Relaxed surfaces of TeIn2Sb (R3m)

Miller indices refer to the conventional cell with roughly a = 4.5 Å, c = 47.0 Å. A slab's termination, or an adsorbate's site, needn't be the most stable one. Unless it was free, the lattice is the bulk crystal's, which may come from another functional.

A (0001) slab (4 In, 2 Sb and 2 Te atoms), relaxed in r2SCAN+rVV10 with the first 4 atoms held:
8
Lattice="4.5892 0 0 -2.2946 3.9743 0 0 0 27.3795" pbc="T T F"
Sb 2.295 1.325 11.197
In 0 2.65 12.166
Sb 0 2.65 14.983
In 0 0 15.929
Te 0 0 7.225
In 2.295 1.325 8.414
Te 0 0 18.691
In 2.295 1.325 20.269

A (11-29) slab (20 In, 10 Sb and 10 Te atoms), relaxed in r2SCAN+rVV10 with the first 20 atoms held:
40
Lattice="7.9487 0 0 -1.3248 16.7319 0 0 0 27.4587" pbc="T T F"
In 6.624 3.549 11.317
Te 6.624 14.783 11.353
In 3.974 15.884 11.849
Te 0 10.47 11.923
Sb 6.624 6.116 12.476
In 5.299 11.824 12.535
In 3.974 6.979 12.865
Sb 5.299 1.722 13.01
In 2.65 2.605 13.408
Te 2.65 13.839 13.444
In 0 14.94 13.941
Te 3.974 9.526 14.014
Sb 2.65 5.172 14.567
In 1.325 10.88 14.626
In 0 6.035 14.956
Sb 1.325 0.778 15.101
In 6.624 1.661 15.5
Te 6.624 12.895 15.536
In 3.974 13.996 16.032
Te 0 8.581 16.106
Te 7.891 0.041 7.395
In 5.643 1.225 8.422
Sb 5.557 3.968 8.676
Te 2.639 15.849 9.259
In 1.311 0.102 9.8
In 3.086 4.58 9.823
Sb 3 7.357 10.185
In 2.602 11.967 10.844
Sb 1.339 2.69 10.923
In 0.531 7.837 11.322
Sb 6.546 4.226 16.597
In 5.082 10.203 16.788
In 3.208 1.053 17.194
In 3.863 4.987 17.161
Sb 4.333 16.538 17.375
Te 4.143 7.548 18.345
In 1.431 7.675 18.312
In 0.402 4.213 18.718
Sb 2.907 3.107 19.084
Te -0.143 6.516 20.184

A (11-29) slab (32 In, 16 Sb and 16 Te atoms), relaxed in r2SCAN+rVV10 with the first 20 atoms held:
64
Lattice="7.9487 0 0 -1.3248 16.7319 0 0 0 33.7329" pbc="T T F"
Sb 2.65 5.172 14.567
In 1.325 10.88 14.626
In 0 6.035 14.956
Sb 1.325 0.778 15.101
In 6.624 1.661 15.5
Te 6.624 12.895 15.536
In 3.974 13.996 16.032
Te 0 8.581 16.106
Sb 6.624 4.228 16.658
In 5.299 9.936 16.717
In 3.974 5.091 17.048
Sb 3.974 16.566 17.192
In 2.65 0.717 17.591
Te 2.65 11.951 17.627
In 0 13.052 18.124
Te 3.974 7.637 18.197
Sb 2.65 3.284 18.75
In 1.325 8.992 18.809
In 0 4.147 19.139
Sb 0 15.622 19.284
Te 6.593 16.66 7.441
In 5.666 1.082 8.49
Sb 5.501 3.838 8.499
Te 2.673 15.741 9.417
In 1.369 0.117 9.822
In 3.116 4.489 9.806
Sb 2.828 7.289 10.023
Sb 1.332 2.681 10.956
In 3.225 10.484 10.951
In 6.595 3.572 11.125
In 0.384 7.771 11.267
Te 6.672 14.865 11.455
Te 0.214 10.494 11.651
In 4.002 15.885 11.995
Sb 6.54 6.048 12.481
In 5.527 11.818 12.552
In 3.84 6.94 12.699
Sb 5.347 1.787 12.966
In 2.674 2.596 13.442
Te 2.641 13.802 13.44
Te 3.972 9.469 13.915
In 0.021 14.935 14.015
Te 6.642 11.033 19.568
In 5.275 16.462 19.711
Te -0.003 6.711 20.235
In 4.02 12.034 20.245
Sb 6.668 2.3 20.894
In 5.341 8.276 21.003
In 3.961 3.061 21.227
Sb 3.949 14.607 21.374
Te 2.671 10.125 21.736
In 1.183 15.117 21.843
Te 3.862 5.759 22.187
In -0.246 10.587 22.459
Sb 2.569 1.111 22.776
In 1.119 7.363 23.007
In -0.021 2.064 23.468
In 5.802 14.814 23.518
Sb 0.158 13.3 23.692
In 5.334 4.833 24.347
Te 0.108 4.702 24.508
In 4.41 1.313 24.859
Sb 6.885 0.197 25.361
Te 3.759 3.643 26.218
